Relaxed structures from a DFT study of the aqueous oxidation of the Si-Sn bond of Si(OH)3-SnH3 (a cluster model of SiGeSn) by H2O2; 3 further explicit waters, multistep oxidation

They can include metastable forms and fragments. Learned potentials proposed many of the starting structures.

The reactants' complex (14 H, 8 O, 1 Si and 1 Sn atoms, singlet), relaxed in B3LYP-D4 in a continuum of water:
24
pbc="F F F"
O 0.534 0.477 -1.814
Si -0.485 1.346 -0.869
O 0.198 1.541 0.647
O -1.911 0.591 -0.588
Sn -0.939 3.587 -2.038
O 1.432 -1.945 -1.036
O 0.42 -2.969 -1.037
O -1.48 -1.834 0.536
O 0.105 -0.611 2.366
O 2.256 -2.052 1.484
H 0.846 -0.417 -1.507
H 1.088 1.926 0.687
H -1.875 -0.319 -0.191
H 0.504 4.507 -2.181
H -1.568 3.356 -3.618
H -2.071 4.53 -1.156
H 1.809 -1.985 -0.105
H -0.313 -2.569 -0.494
H -0.999 -1.516 1.341
H -2.197 -2.406 0.849
H -0.121 -0.385 3.281
H 0.134 0.24 1.867
H 3.083 -1.577 1.655
H 1.55 -1.517 1.921

The products' complex (14 H, 8 O, 1 Si and 1 Sn atoms, singlet), relaxed in B3LYP-D4 in a continuum of water:
24
pbc="F F F"
O 0.733 1.762 -1.096
Si 1.521 0.998 0.122
O 2.742 1.975 0.641
O 2.306 -0.338 -0.39
Sn -0.951 1.705 2.315
O 0.484 0.625 1.318
O -0.375 -1.955 1.349
O 1.121 -1.705 -2.388
O -1.325 -1.783 -1.172
O -1.795 0.9 -1.479
H -0.206 1.478 -1.264
H 2.501 2.799 1.088
H 1.897 -0.866 -1.126
H -0.545 3.325 1.979
H -0.705 1.209 3.923
H -2.404 1.166 1.61
H 0.014 -1.045 1.38
H 0.383 -2.557 1.399
H 0.207 -1.829 -2.034
H 1.474 -2.6 -2.505
H -2.012 -2.441 -1.358
H -1.04 -1.934 -0.23
H -1.71 -0.079 -1.368
H -2.314 1.19 -0.713

An intermediate (14 H, 8 O, 1 Si and 1 Sn atoms, singlet), relaxed in B3LYP-D4 in a continuum of water:
24
pbc="F F F"
O 1.856 -1.466 -1.632
Si 0.57 -0.858 -0.674
O 0.992 0.775 -0.688
O 1.039 -1.702 0.703
Sn -1.41 -1.639 -2.145
O 0.205 0.365 3.038
O 1.255 -0.613 3.194
O -0.938 -0.235 0.604
O -2.304 1.855 -0.367
O 1.435 2.227 1.609
H 1.755 -1.378 -2.591
H 1.758 0.951 -1.257
H 1.785 -2.299 0.539
H -0.909 -2.09 -3.733
H -2.2 -3.019 -1.482
H -2.637 -0.445 -2.35
H 0.684 1.144 2.622
H 1.235 -1.082 2.317
H -1.432 0.566 0.275
H -0.639 -0.023 1.524
H -1.714 2.595 -0.585
H -2.606 1.523 -1.229
H 1.255 1.775 0.749
H 0.966 3.074 1.558

An intermediate (14 H, 8 O, 1 Si and 1 Sn atoms, singlet), relaxed in B3LYP-D4 in a continuum of water:
24
pbc="F F F"
O -2.729 1.185 0.208
Si -1.91 0.729 -1.12
O -1.655 -0.863 -1.293
O -0.409 1.435 -1.149
Sn -0.086 0.192 2.935
O 1.418 -2.246 -1.218
O 0.444 -2.241 -0.168
O 2.896 0.873 1.109
O -2.866 1.243 -2.339
O 1.964 0.361 -1.175
H -2.272 1.16 1.083
H -0.951 -1.339 -0.799
H -0.335 2.385 -0.962
H -0.646 0.146 4.641
H -0.995 -1.301 2.523
H -1.496 1.232 2.466
H 0.893 -2.43 -2.023
H 0.38 -3.181 0.089
H 2.148 0.698 1.737
H 1.04 0.777 -1.19
H -2.634 1.004 -3.248
H 3.596 0.252 1.37
H 2.375 0.558 -0.23
H 1.831 -0.629 -1.245

An intermediate (14 H, 8 O, 1 Si and 1 Sn atoms, singlet), relaxed in B3LYP-D4 in a continuum of water:
24
pbc="F F F"
O -1.094 0.487 -0.929
Si 0.072 0.884 0.23
O -0.485 -0.479 1.208
O 1.578 0.168 -0.082
Sn -0.186 2.561 2.245
O 0.708 2.351 -2.015
O 0.474 2.445 -0.544
O 1.939 -2.452 -0.675
O -0.458 -2.776 0.198
O -1.912 -1.959 -1.759
H -1.027 1.058 -1.712
H -0.129 -0.5 2.109
H 2.196 0.743 -0.557
H -0.347 1.754 3.773
H 1.11 3.679 2.485
H -1.598 3.553 2.135
H 0.239 3.146 -2.323
H 1.91 -1.483 -0.458
H 0.497 -2.805 -0.166
H 2.64 -2.826 -0.119
H -0.488 -1.843 0.688
H -1.069 -2.62 -0.606
H -2.868 -2.06 -1.633
H -1.702 -1.024 -1.495

An intermediate (14 H, 8 O, 1 Si and 1 Sn atoms, singlet), relaxed in B3LYP-D4 in a continuum of water:
24
pbc="F F F"
O -1.74 1.597 -0.806
Si -0.238 0.91 -0.552
O -1.201 -0.701 -0.206
O 0.434 0.09 -1.858
Sn 0.864 0.793 1.803
O 0.61 2.984 -2.078
O 0.72 2.386 -0.73
O 2.201 -1.992 -1.309
O -2.921 -0.494 1.79
O 0.201 -2.847 0.313
H -1.719 2.56 -0.905
H -0.672 -1.544 -0.016
H 0.971 0.669 -2.422
H -0.201 0.144 2.998
H 2.241 -0.248 1.802
H 1.416 2.295 2.441
H 1.547 3.139 -2.29
H -2.387 -0.115 2.51
H 1.639 -1.218 -1.544
H 2.942 -1.62 -0.806
H -3.623 0.158 1.633
H -1.885 -0.617 0.525
H -0.201 -3.652 -0.046
H 1.002 -2.677 -0.246
